Relaxed crystal structures

MnFe2B4 (Immm), relaxed in r2SCAN:
{"group": "Immm", "cell": {"a": 2.92, "b": 2.963, "c": 12.839}, "sites": [["Mn", "2a", 0, 0, 0], ["Fe", "4j", 0.5, 0, 0.3146], ["B", "4i", 0, 0, 0.4327], ["B", "4j", 0.5, 0, 0.1422]]}

Y2Mn2Si2C (C2/m), relaxed in r2SCAN:
{"group": "C2/m", "cell": {"a": 10.856, "b": 3.873, "c": 6.976, "beta": 128.08}, "sites": [["Y", "4i", 0.4329, 0, 0.7092], ["Mn", "4i", 0.2021, 0, 0.0863], ["Si", "4i", 0.141, 0, 0.6802], ["C", "2a", 0, 0, 0]]}

MnCoB3 (Cmcm), relaxed in r2SCAN:
{"group": "Cmcm", "cell": {"a": 2.959, "b": 17.487, "c": 2.979}, "sites": [["Mn", "4c", 0, 0.0742, 0.25], ["Co", "4c", 0, 0.7953, 0.25], ["B", "4c", 0, 0.3756, 0.25], ["B", "4c", 0, 0.4749, 0.25], ["B", "4c", 0, 0.679, 0.25]]}

NbMn2Ni9 (P4/mmm), relaxed in r2SCAN:
{"group": "P4/mmm", "cell": {"a": 3.588, "c": 10.733}, "sites": [["Nb", "1a", 0, 0, 0], ["Mn", "2g", 0, 0, 0.3387], ["Ni", "1c", 0.5, 0.5, 0], ["Ni", "2e", 0, 0.5, 0.5], ["Ni", "2h", 0.5, 0.5, 0.3341], ["Ni", "4i", 0, 0.5, 0.17]]}

Mn2Ga3 (P4/m), relaxed in r2SCAN:
{"group": "P4/m", "cell": {"a": 6.205, "c": 3.756}, "sites": [["Mn", "4j", 0.1972, 0.3815, 0], ["Ga", "1a", 0, 0, 0], ["Ga", "1d", 0.5, 0.5, 0.5], ["Ga", "4k", 0.1052, 0.6861, 0.5]]}

Mn2Ga3 (P-3m1), relaxed in r2SCAN:
{"group": "P-3m1", "cell": {"a": 4.246, "c": 5.135}, "sites": [["Mn", "2d", "1/3", "2/3", 0.1394], ["Ga", "1a", 0, 0, 0], ["Ga", "2d", "1/3", "2/3", 0.6323]]}
